Relaxed structures from a DFT study of the reaction Hf-O + H2O → Hf-OH + H-O of one molecule with one Hf-O bond in amorphous Hf2Si2O5N2

They can include metastable forms, forms that only their symmetry keeps from distorting, and reference structures, such as a clean host or a free molecule. Many lattices were held, and may come from another functional. Learned potentials proposed many of the starting structures, and made any amorphous part.

A cell of the film after the reaction (2 H, 20 Hf, 20 N, 51 O and 20 Si atoms), relaxed in r2SCAN+rVV10:
113
Lattice="11.173 -0.1768 -0.0694 -0.1798 10.9036 -0.0753 -0.0705 -0.0753 11.4822" pbc="T T T"
Si 7.105 10.213 -0.095
O 7.726 0.867 0.146
O 3.366 8.718 0.352
O 4.853 4.988 0.515
O 9.63 6.178 0.532
N 5.791 7.52 0.586
Hf 9.812 8.307 0.727
O 4.135 0.319 1.028
O 0.729 4.657 1.013
N 6.6 3.273 1.1
O 10.335 10.202 1.061
Hf 3.853 6.7 1.164
Si 7.513 1.914 1.409
O 6.869 9.846 1.543
O 1.339 1.486 1.656
Si 6.713 8.201 1.801
O 9.028 2.181 1.971
Si 0.382 0.245 2.144
O 0.052 7.624 2.063
O 8.274 7.746 2.063
O 3.198 4.923 2.241
Hf 1.862 3.476 2.377
Hf 10.513 5.468 2.373
Hf 5.044 3.921 2.505
O 3.615 2.404 2.583
O 6.668 1.298 2.671
Hf 3.199 0.44 2.777
N 1.264 10.121 2.894
O 5.811 5.705 2.957
N 3.202 7.539 2.96
O 8.741 5.188 3.054
Si 9.95 2.272 3.279
N 11.013 3.574 3.268
O 10.768 0.784 3.379
N 6.189 8.249 3.436
Hf 1.336 8.056 3.612
Hf 6.331 10.586 3.634
N 4.292 9.979 3.679
Si 4.491 8.217 3.783
Hf 7.418 6.394 3.857
O 2.174 3.664 4.413
O 5.413 3.578 4.454
O 8.061 10.544 4.525
N 0.146 6.393 4.568
O 10.737 8.735 4.641
O 9.188 2.175 4.713
N 2.651 0.863 4.907
Hf 0.597 10.706 4.959
O 8.788 6.996 5.327
Hf 0.19 4.348 5.426
O 4.363 7.871 5.387
O 1.966 9.203 5.376
O 5.651 0.72 5.536
Si 8.965 0.732 5.525
Si 2.293 2.399 5.456
Si 10.354 7.38 5.464
Hf 3.773 10.126 5.691
Si 5.716 4.372 5.795
N 6.819 5.679 5.805
O 0.759 2.449 6.019
N 10.346 0.072 6.225
O 4.401 5.316 6.384
O 3.265 2.939 6.64
O 7.922 1.278 6.671
O 1.774 5.166 6.655
Si 6.296 1.509 6.837
O 5.432 9.349 6.864
N 5.979 3.208 7.04
Hf 5.621 7.278 6.999
Si 3.185 4.486 7.077
N 10.242 4.665 7.052
N 10.336 7.418 7.248
Hf 8.471 5.848 7.252
O 3.477 -0.022 7.609
H 8.921 1.739 7.614
Si 10.656 0.366 7.851
O 7.568 7.786 7.864
Hf 0.616 6.186 8.004
O 9.832 1.783 8.079
O 1.075 0.492 8.253
O 5.996 0.818 8.269
O 6.265 5.672 8.416
Si 6.416 4.004 8.513
O 8.06 3.95 8.475
O 1.9 7.597 8.586
Hf 4.886 10.045 8.649
O 3.313 4.559 8.671
O 9.725 10.226 8.729
Si 2.563 0.508 8.88
O 4.985 7.873 8.882
Hf 9.35 8.355 8.891
Hf 10.173 3.482 9.154
O 3.174 1.936 9.305
O 8.896 6.29 9.49
N 0.447 5.092 9.69
Si 3.656 3.403 9.783
N 5.431 3.511 9.874
N 2.893 10.208 9.918
O 0.111 2.275 10.11
Hf 6.459 7.378 10.196
Hf 1.776 8.214 10.398
O 10.876 8.161 10.437
N 5.536 9.927 10.619
O 9.19 3.818 10.844
Si 8.775 5.346 10.842
N 8.025 8.801 10.766
H 0.51 2.265 10.988
O 2.601 3.752 10.994
O 7.122 5.399 10.976
Si 1.45 4.993 11.064
Si 6.033 4.165 11.345
N 2.229 6.458 11.32
Si 3.946 10.043 11.304

A cell of the film after the reaction (2 H, 20 Hf, 20 N, 51 O and 20 Si atoms), relaxed in r2SCAN+rVV10:
113
Lattice="10.8604 -0.0117 -0.0561 -0.0153 11.3344 -0.1012 -0.0542 -0.1021 10.9051" pbc="T T T"
Hf 2.548 6.962 -0.031
N 9.277 4.822 0.124
O 7.523 9.832 0.09
Si 5.976 10.598 0.089
O 3.425 3.199 0.177
O 7.475 7.008 0.513
Hf 9.423 11.094 0.451
O 0.913 5.865 0.679
Si 10.835 7.192 0.927
Hf 10.476 3.366 0.971
Hf 5.504 6.024 1.083
Si 8.517 5.823 1.201
H 2.363 0.14 1.342
O 2.011 1.038 1.444
O 10.046 1.394 1.432
O 1.197 8.221 1.446
O 6.964 2.48 1.571
N 5.747 10.348 1.756
N 5.038 4.105 1.885
O 3.555 6.457 1.892
H 5.641 1.507 2.023
N 9.61 6.878 2.063
O 9.187 9.909 2.058
O 4.66 1.289 2.156
Hf 3.204 2.901 2.213
O 1.218 3.125 2.157
O 7.369 5.123 2.161
Hf 7.291 9.129 2.183
Si 6.536 3.707 2.539
O 3.204 10.144 2.529
Si 4.526 11.027 2.674
O 9.81 3.947 2.785
O 6.183 7.447 2.815
Hf 0.731 1.317 3.188
O 0.644 10.647 3.161
Hf 1.737 8.958 3.259
Si 3.175 5.96 3.441
O 2.955 4.399 3.549
Si 9.761 7.19 3.749
O 7.345 10.276 3.839
O 2.715 1.508 3.898
O 1.942 6.927 3.89
O 6.497 3.507 4.148
O 8.264 7.922 4.051
Hf 9.547 10.241 4.096
Si 10.191 4.237 4.325
Si 6.784 7.224 4.338
N 10.762 8.461 4.269
O 4.775 0.022 4.39
N 9.952 0.933 4.395
O 4.387 6.4 4.475
N 10.197 5.877 4.691
O 0.698 3.358 4.835
O 7.229 5.809 4.902
O 3.378 8.815 5.056
Si 3.518 1.048 5.306
N 8.956 3.52 5.262
Si 7.401 4.248 5.314
O 7.426 1.356 5.443
Si 8.987 1.813 5.423
O 5.934 8.13 5.425
Si 4.365 7.569 5.624
Hf 6.488 11.032 5.66
O 2.459 11.222 5.766
O 3.242 2.692 5.941
Hf 0.799 6.932 5.873
O 8.562 10.235 5.934
Si 1.796 3.601 6.07
N 2.024 5.274 6.271
O 4.845 1.071 6.437
Si 2.735 9.704 6.397
N 1.423 8.709 6.791
N 6.859 4.059 6.888
O 9.57 1.464 7.019
N 3.97 7.012 7.16
Hf 5.165 2.92 7.302
N 4.051 9.849 7.441
N 1.193 2.956 7.544
Si 3.004 5.705 7.607
O 10.803 6.689 7.716
Hf 8.914 10.76 7.758
N 6.885 0.052 7.876
O 3.916 4.355 7.911
Si 10.55 2.428 7.977
O 0.184 10.622 8.093
O 9.521 3.694 8.305
Si 7.836 4.081 8.309
O 9.124 8.932 8.478
O 6.442 8.049 8.608
Hf 0.413 8.533 8.617
O 8.212 5.653 8.721
Hf 4.524 8.279 8.834
Hf 4.321 0.034 8.884
O 4.316 2.192 8.958
N 6.981 2.78 9.076
Si 7.129 1.078 9.234
N 2.171 5.575 9.176
Hf 2.475 3.43 9.312
Si 0.826 0.139 9.444
O 2.384 0.425 9.362
O -0.039 1.514 9.362
Hf 10.612 5.383 9.472
Hf 8.047 7.5 9.482
O 2.198 8.342 9.604
O 8.597 0.494 9.766
N 4.675 9.879 10.088
O 0.695 3.66 10.243
N 10.201 7.374 10.261
N 5.985 0.752 10.447
O 5.862 4.793 10.418
O 4.455 7.013 10.539
O 0.218 10.528 10.562
Hf 5.5 2.911 10.848

A cell of the film with the gas or its products, at a minimum along the reaction's path (2 H, 20 Hf, 20 N, 51 O and 20 Si atoms), relaxed in r2SCAN+rVV10:
113
Lattice="11.173 -0.1768 -0.0694 -0.1798 10.9036 -0.0753 -0.0705 -0.0753 11.4822" pbc="T T T"
Si 7.155 10.258 -0.084
O 7.826 0.901 0.164
O 3.4 8.741 0.398
O 4.845 4.997 0.481
O 9.616 6.146 0.55
N 5.825 7.539 0.558
Hf 9.783 8.336 0.776
O 4.01 0.367 1.011
O 0.701 4.691 0.994
N 6.579 3.266 1.086
Hf 3.866 6.713 1.133
O 10.331 10.218 1.144
Si 7.506 1.921 1.421
O 6.994 9.862 1.549
O 1.332 1.502 1.728
Si 6.751 8.223 1.765
O 8.978 2.215 2.076
O 0.07 7.651 2.063
O 8.288 7.705 2.08
Si 0.376 0.27 2.226
O 3.189 4.965 2.215
Hf 1.854 3.507 2.336
Hf 10.497 5.5 2.389
Hf 5.041 3.954 2.483
O 6.616 1.275 2.631
O 3.62 2.453 2.588
Hf 3.206 0.493 2.804
O 5.763 5.767 2.923
N 3.214 7.604 2.921
N 1.267 10.148 2.965
O 8.735 5.2 3.112
N 11.038 3.614 3.22
Si 9.974 2.317 3.316
N 6.232 8.308 3.39
O 10.768 0.827 3.452
Hf 1.352 8.092 3.617
Si 4.529 8.316 3.684
N 4.354 10.069 3.654
Hf 6.435 10.615 3.67
Hf 7.376 6.414 3.854
O 5.528 3.576 4.395
O 2.161 3.682 4.389
O 8.334 -0.065 4.639
N 0.123 6.417 4.576
O 10.765 8.778 4.713
O 9.372 2.396 4.837
N 2.674 0.879 4.946
Hf 0.634 10.724 5.055
O 8.753 7.077 5.302
O 4.466 7.975 5.268
Si 2.305 2.427 5.444
Hf 0.126 4.311 5.387
O 2.039 9.194 5.418
Si 10.336 7.399 5.471
O 5.758 0.722 5.581
Si 9.05 0.952 5.671
Hf 3.882 10.158 5.694
Si 5.71 4.373 5.756
N 6.773 5.722 5.808
O 0.784 2.498 6.029
O 4.355 5.277 6.25
N 10.415 0.236 6.331
H 2.925 7.617 6.422
O 3.26 2.957 6.633
O 1.708 5.163 6.65
O 8.02 1.495 6.783
Si 6.391 1.554 6.877
O 5.481 9.347 6.899
N 5.926 3.23 7.023
Si 3.153 4.509 7.033
N 10.16 4.692 7.03
Hf 5.442 7.285 7.031
Hf 8.389 5.973 7.205
N 10.292 7.401 7.247
O 3.346 7.407 7.277
O 3.601 0.011 7.616
Si 10.754 0.378 7.971
Hf 0.532 6.132 8.01
H 2.663 7.642 8.047
O 7.578 7.777 7.964
O 1.157 0.155 8.273
O 6.087 0.856 8.302
O 7.946 4.061 8.422
O 6.103 5.705 8.428
Si 6.301 4.048 8.485
O 3.287 4.575 8.634
O 10.599 1.805 8.673
O 1.568 7.72 8.748
Hf 4.986 10.086 8.7
O 9.644 10.25 8.707
Si 2.624 0.43 8.867
Hf 9.932 3.564 8.865
Hf 9.357 8.381 8.936
O 5.107 7.977 9.013
O 3.047 1.933 9.286
O 8.889 6.285 9.53
N 0.367 4.956 9.642
Si 3.591 3.393 9.744
N 5.368 3.488 9.851
N 2.961 10.162 9.915
Hf 6.564 7.311 10.177
O 10.829 8.209 10.526
Hf 1.711 8.292 10.582
O 9.213 3.759 10.74
N 5.56 10.096 10.695
N 8.048 8.825 10.774
Si 8.799 5.287 10.852
O 2.555 3.761 10.964
Si 1.387 4.985 11.026
O 7.133 5.323 10.95
Si 6.003 4.133 11.315
N 2.192 6.46 11.276
Si 3.976 10.075 11.325

A cell of the film with the gas or its products, at a minimum along the reaction's path (2 H, 20 Hf, 20 N, 51 O and 20 Si atoms), relaxed in r2SCAN+rVV10:
113
Lattice="11.173 -0.1768 -0.0694 -0.1798 10.9036 -0.0753 -0.0705 -0.0753 11.4822" pbc="T T T"
Si 7.176 10.226 -0.111
O 7.837 0.871 0.173
O 3.461 8.686 0.332
O 4.862 4.961 0.478
O 9.658 6.13 0.567
N 5.872 7.492 0.552
Hf 9.845 8.309 0.753
O 0.702 4.667 1.029
O 4.121 0.286 1.051
N 6.568 3.206 1.103
Hf 3.895 6.686 1.129
O 10.361 10.209 1.085
Si 7.522 1.882 1.441
O 6.947 9.848 1.521
O 1.348 1.494 1.699
Si 6.786 8.207 1.748
O 8.995 2.205 2.083
O 0.094 7.636 2.085
O 8.338 7.739 2.071
Si 0.392 0.26 2.181
O 3.202 4.937 2.214
Hf 1.861 3.483 2.359
Hf 10.524 5.489 2.424
Hf 5.035 3.933 2.494
O 3.622 2.421 2.56
O 6.668 1.249 2.683
Hf 3.223 0.457 2.815
O 5.809 5.733 2.91
N 3.231 7.568 2.912
N 1.279 10.135 2.921
O 8.748 5.199 3.103
N 11.024 3.581 3.28
O 10.768 0.793 3.423
Si 9.952 2.283 3.361
N 6.253 8.274 3.373
Hf 1.379 8.096 3.639
Si 4.554 8.249 3.681
N 4.351 9.994 3.684
Hf 6.439 10.57 3.693
Hf 7.399 6.414 3.856
O 5.383 3.628 4.444
O 2.191 3.696 4.401
N 0.147 6.415 4.586
O 8.144 10.709 4.633
O 10.752 8.782 4.694
N 2.68 0.882 4.896
O 9.3 2.273 4.863
Hf 0.607 10.763 4.995
O 8.783 7.037 5.329
O 4.497 7.918 5.272
Si 2.334 2.421 5.433
Hf 0.171 4.328 5.41
O 1.985 9.261 5.394
O 5.692 0.725 5.508
Si 10.36 7.406 5.478
Si 9.005 0.852 5.742
Hf 3.932 10.04 5.704
Si 5.672 4.423 5.788
N 6.766 5.737 5.791
O 0.803 2.469 6.01
N 10.429 0.201 6.399
O 4.348 5.357 6.383
O 3.271 2.961 6.643
O 1.735 5.173 6.673
O 7.915 1.34 6.842
Si 6.282 1.526 6.84
O 5.767 9.401 6.846
N 5.941 3.24 7.006
N 10.178 4.697 7.026
Hf 5.501 7.377 7.038
Si 3.158 4.5 7.082
Hf 8.373 5.939 7.203
N 10.352 7.435 7.259
H 2.339 10.219 7.303
O 3.635 8.606 7.403
O 3.133 0.077 7.534
H 2.824 8.18 7.813
O 7.622 7.748 7.946
Hf 0.565 6.155 8.021
Si 10.659 0.341 8.064
O 5.677 0.844 8.173
O 7.982 3.979 8.432
O 6.234 5.675 8.405
Si 6.34 4.016 8.483
Hf 4.906 9.928 8.649
O 0.985 0.083 8.7
O 10.543 1.808 8.677
O 3.283 4.569 8.68
O 1.816 7.568 8.678
O 9.437 10.269 8.728
Hf 9.959 3.584 8.872
Hf 9.372 8.368 8.921
O 5.205 7.869 9.048
Si 2.501 0.487 9.071
O 3.029 1.96 9.338
O 8.872 6.27 9.567
N 0.386 4.977 9.663
Si 3.611 3.414 9.797
N 5.389 3.477 9.852
N 3.004 10.17 9.931
Hf 6.667 7.232 10.2
Hf 1.785 8.222 10.498
O 10.898 8.176 10.462
N 5.602 10.063 10.602
O 9.265 3.733 10.762
N 8.092 8.787 10.795
Si 8.839 5.253 10.886
O 2.559 3.753 11.009
O 7.175 5.258 10.994
Si 1.386 4.974 11.061
Si 6.027 4.088 11.334
N 2.197 6.437 11.316
Si 4.052 10.035 11.321

A cell of the film after the reaction (2 H, 20 Hf, 20 N, 51 O and 20 Si atoms), relaxed in r2SCAN+rVV10:
113
Lattice="11.173 -0.1768 -0.0694 -0.1798 10.9036 -0.0753 -0.0705 -0.0753 11.4822" pbc="T T T"
Si 7.163 10.227 -0.101
O 7.809 0.876 0.177
O 3.443 8.676 0.267
O 4.851 4.974 0.49
O 9.628 6.121 0.543
N 5.866 7.504 0.555
Hf 9.826 8.299 0.732
O 4.045 0.25 1.018
O 0.676 4.677 1.001
N 6.543 3.21 1.115
Hf 3.883 6.7 1.112
O 10.352 10.194 1.069
Si 7.48 1.872 1.45
O 6.949 9.848 1.527
O 1.343 1.485 1.675
Si 6.768 8.216 1.771
O 8.957 2.194 2.079
O 0.075 7.62 2.055
O 8.321 7.729 2.07
Si 0.392 0.247 2.155
O 3.186 4.944 2.217
Hf 1.855 3.479 2.309
Hf 10.501 5.482 2.393
Hf 5.018 3.941 2.509
O 3.618 2.406 2.563
O 6.609 1.236 2.681
Hf 3.224 0.443 2.802
O 5.795 5.738 2.919
N 3.239 7.59 2.889
N 1.273 10.12 2.898
O 8.736 5.182 3.108
N 11.043 3.584 3.21
Si 9.977 2.29 3.296
O 10.771 0.794 3.392
N 6.241 8.286 3.406
Hf 1.371 8.059 3.597
Si 4.538 8.263 3.715
N 4.332 10.01 3.723
Hf 6.409 10.598 3.758
Hf 7.389 6.405 3.859
O 2.169 3.651 4.369
O 5.385 3.623 4.455
N 0.134 6.389 4.565
O 8.345 -0.09 4.659
O 10.711 8.744 4.657
O 9.393 2.363 4.825
N 2.636 0.844 4.945
Hf 0.581 10.687 4.967
O 8.77 7.007 5.331
O 4.42 7.887 5.297
O 1.954 9.184 5.334
Si 2.276 2.404 5.415
Hf 0.105 4.3 5.381
Si 10.348 7.371 5.46
O 5.74 0.757 5.574
Si 9.064 0.935 5.676
Hf 3.786 10.054 5.735
Si 5.657 4.416 5.804
N 6.738 5.743 5.805
O 0.783 2.514 6.048
N 10.441 0.225 6.324
O 4.319 5.323 6.386
O 3.255 2.915 6.634
O 1.707 5.122 6.645
O 8.041 1.498 6.786
O 5.778 9.392 6.79
Si 6.413 1.553 6.868
N 5.918 3.233 7.035
N 10.146 4.67 7.02
Hf 5.493 7.399 7.015
Si 3.127 4.473 7.079
Hf 8.359 5.932 7.216
N 10.346 7.409 7.242
H 3.798 1.404 7.309
O 3.581 8.813 7.436
O 3.635 0.451 7.552
H 2.77 8.37 7.813
O 7.623 7.762 7.931
Si 10.788 0.355 7.961
Hf 0.555 6.129 7.991
O 1.194 0.101 8.285
O 6.066 0.847 8.278
O 7.966 3.98 8.446
O 6.212 5.685 8.422
Si 6.323 4.025 8.506
O 1.84 7.517 8.627
Hf 5.015 9.998 8.608
O 10.677 1.786 8.666
O 3.244 4.537 8.676
O 9.667 10.242 8.699
Si 2.607 0.477 8.939
Hf 9.961 3.534 8.851
Hf 9.383 8.366 8.903
O 5.204 7.91 9.009
O 2.98 1.968 9.388
O 8.85 6.274 9.549
N 0.365 4.959 9.64
Si 3.584 3.416 9.823
N 3.019 10.161 9.839
N 5.36 3.485 9.868
Hf 6.647 7.25 10.19
Hf 1.786 8.202 10.435
O 10.899 8.15 10.445
N 5.595 10.066 10.609
O 9.257 3.722 10.736
N 8.088 8.806 10.766
Si 8.821 5.241 10.855
O 2.542 3.765 11.038
Si 1.36 4.98 11.041
O 7.158 5.256 10.983
Si 6.01 4.095 11.345
N 2.184 6.435 11.292
Si 4.027 10.03 11.263

A cell of the film with the gas or its products, at a minimum along the reaction's path (2 H, 20 Hf, 20 N, 51 O and 20 Si atoms), relaxed in r2SCAN+rVV10:
113
Lattice="10.8604 -0.0117 -0.0561 -0.0153 11.3344 -0.1012 -0.0542 -0.1021 10.9051" pbc="T T T"
Hf 2.566 6.962 0.044
Hf 5.549 2.894 0.128
N 9.296 4.797 0.201
O 7.496 9.811 0.163
Si 5.949 10.593 0.168
O 3.389 3.184 0.298
Hf 9.374 10.998 0.474
O 7.472 6.962 0.553
H 2.229 0.887 0.706
O 0.928 5.879 0.732
Hf 10.431 3.27 0.991
Hf 5.521 5.985 1.145
Si -0.014 7.212 1.058
Si 8.528 5.814 1.261
O 1.728 0.416 1.393
O 10.008 1.295 1.464
O 7.123 2.6 1.528
O 1.202 8.229 1.546
H 2.259 10.963 1.552
N 5.731 10.396 1.833
O 4.368 1.283 1.992
O 1.293 2.837 2.006
N 5.069 4.097 2.033
O 3.562 6.439 1.969
N 9.624 6.855 2.129
O 9.163 9.878 2.135
O 7.404 5.138 2.262
Hf 7.237 9.151 2.278
Hf 3.271 2.971 2.364
Si 6.602 3.682 2.596
O 3.206 10.147 2.611
Si 4.482 11.174 2.643
O 9.965 3.844 2.846
O 6.179 7.448 2.894
Hf 0.659 1.271 3.262
O 0.631 10.616 3.311
Hf 1.753 8.943 3.381
Si 3.172 5.98 3.521
O 2.844 4.439 3.649
Si 9.763 7.165 3.814
O 2.621 1.498 3.934
O 7.312 10.267 3.925
O 1.95 6.943 3.987
O 8.271 7.905 4.128
O 6.554 3.463 4.2
Hf 9.529 10.199 4.174
O 4.758 0.165 4.379
Si 10.225 4.203 4.398
Si 6.791 7.207 4.409
N 10.754 8.433 4.356
N 9.921 0.913 4.465
O 4.391 6.378 4.553
N 10.209 5.843 4.74
O 0.712 3.316 4.919
O 7.225 5.789 4.976
O 3.407 8.807 5.133
Si 3.501 1.041 5.332
N 8.972 3.51 5.321
Si 7.411 4.228 5.379
O 7.419 1.359 5.524
Si 8.978 1.807 5.499
O 5.945 8.104 5.505
Si 4.38 7.547 5.703
Hf 6.452 11.054 5.71
O 2.466 11.191 5.799
O 3.239 2.673 5.968
Hf 0.779 6.905 5.968
O 8.538 10.218 5.992
Si 1.803 3.574 6.155
N 2.014 5.252 6.36
O 4.813 1.04 6.515
Si 2.733 9.685 6.464
N 6.864 4.024 6.949
N 1.435 8.67 6.861
O 9.563 1.464 7.089
N 3.986 6.991 7.238
Hf 5.181 2.874 7.408
N 4.02 9.837 7.535
N 1.206 2.926 7.634
Si 3.019 5.683 7.679
O 10.788 6.677 7.808
Hf 8.893 10.746 7.804
N 6.869 0.039 7.918
O 3.926 4.325 7.967
O 0.193 10.634 8.025
Si 10.548 2.42 8.054
O 9.514 3.68 8.388
Si 7.82 4.052 8.382
O 9.119 8.923 8.53
O 6.446 8.065 8.678
Hf 0.398 8.539 8.696
O 8.178 5.625 8.802
Hf 4.53 8.265 8.909
Hf 4.279 0.011 8.977
O 4.265 2.153 9.044
N 6.94 2.755 9.133
Si 7.106 1.057 9.278
N 2.196 5.566 9.254
Si 0.767 0.086 9.435
O 10.79 1.468 9.381
Hf 2.501 3.439 9.41
O 2.328 0.38 9.537
Hf 8.047 7.477 9.538
Hf 10.623 5.373 9.564
O 2.185 8.331 9.681
O 8.568 0.47 9.816
N 4.644 9.859 10.179
O 0.69 3.636 10.309
N 10.186 7.37 10.341
O 0.09 10.37 10.44
N 5.971 0.715 10.484
O 5.788 4.698 10.529
O 4.472 6.999 10.61

A cell of the film after the reaction (2 H, 20 Hf, 20 N, 51 O and 20 Si atoms), relaxed in r2SCAN+rVV10:
113
Lattice="10.8604 -0.0117 -0.0561 -0.0153 11.3344 -0.1012 -0.0542 -0.1021 10.9051" pbc="T T T"
Hf 2.538 6.922 0.033
Hf 5.567 2.901 0.12
N 9.321 4.886 0.153
O 7.601 9.899 0.237
Si 6.019 10.611 0.187
O 3.392 3.277 0.29
O 7.475 6.991 0.522
Hf 9.535 11.06 0.501
O 9.898 1.737 0.946
O 0.997 5.73 1.007
H -0.008 1.467 1.108
Hf 10.696 3.709 1.069
Hf 5.526 6.003 1.142
Si 0.033 7.109 1.096
Si 8.506 5.842 1.233
H 1.368 10.926 1.349
O 7.075 2.579 1.543
O 1.204 8.194 1.549
O 0.585 0.068 1.738
N 5.707 10.376 1.837
O 4.352 1.285 1.966
O 1.337 2.555 2.029
N 5.066 4.132 2.044
O 3.588 6.484 1.965
N 9.601 6.862 2.119
O 7.415 5.131 2.233
O 9.225 9.977 2.203
Hf 3.291 2.961 2.34
Hf 7.283 9.215 2.307
Si 6.596 3.688 2.591
O 3.099 10.25 2.558
Si 4.441 11.172 2.622
O 10.033 3.948 2.902
O 6.227 7.465 2.869
Hf 1.798 8.947 3.402
Hf 0.797 1.192 3.547
Si 3.197 5.982 3.498
O 2.78 4.456 3.583
Si 9.759 7.128 3.812
O 2.752 1.541 4.012
O 2.004 6.963 4.006
O 7.315 10.272 3.962
O 0.848 10.612 4.045
O 8.296 7.915 4.145
O 6.57 3.46 4.195
Hf 9.588 10.171 4.25
N 9.816 0.95 4.32
N 10.775 8.376 4.3
O 4.777 0.133 4.379
Si 6.814 7.212 4.389
Si 10.25 4.202 4.465
O 4.42 6.367 4.535
N 10.221 5.84 4.784
O 0.742 3.264 4.94
O 7.254 5.787 4.938
O 3.454 8.834 5.091
N 8.977 3.497 5.338
Si 3.617 1.058 5.384
Si 7.422 4.232 5.368
Si 8.951 1.788 5.462
O 5.971 8.094 5.495
O 7.405 1.344 5.564
Si 4.405 7.549 5.685
Hf 6.466 11.009 5.74
Hf 0.833 6.941 5.914
O 3.334 2.718 6.008
O 8.559 10.185 6.015
O 2.585 11.273 5.95
Si 1.868 3.58 6.149
N 2.043 5.258 6.331
O 4.913 1.072 6.527
Si 2.823 9.706 6.462
N 6.87 4.055 6.939
N 1.541 8.661 6.858
O 9.624 1.411 7.012
N 4.013 6.977 7.213
Hf 5.207 2.904 7.432
N 4.178 9.793 7.471
N 1.246 2.931 7.601
Si 3.022 5.694 7.666
O 10.796 6.7 7.732
Hf 8.925 10.707 7.839
O 0.214 10.573 7.903
N 6.893 0.001 7.953
Si 10.598 2.367 7.987
O 3.941 4.352 8.011
O 9.536 3.607 8.324
Si 7.859 4.017 8.341
O 9.16 8.877 8.565
O 8.297 5.591 8.725
O 6.477 7.92 8.693
Hf 0.47 8.518 8.683
Hf 4.402 -0.022 8.934
Hf 4.553 8.23 8.904
O 4.287 2.141 9.056
N 6.972 2.742 9.107
N 2.148 5.571 9.222
Si 0.85 0.018 9.294
Si 7.171 1.044 9.296
O 0.047 1.416 9.325
O 2.415 0.221 9.406
Hf 2.526 3.432 9.38
Hf 10.604 5.342 9.366
Hf 8.098 7.423 9.514
O 2.273 8.318 9.659
O 8.638 0.434 9.787
N 4.791 9.826 10.13
O 0.695 3.662 10.204
N 10.387 7.254 10.315
O 0.125 10.304 10.288
N 6.025 0.731 10.5
O 5.864 4.701 10.543
O 4.429 6.935 10.583
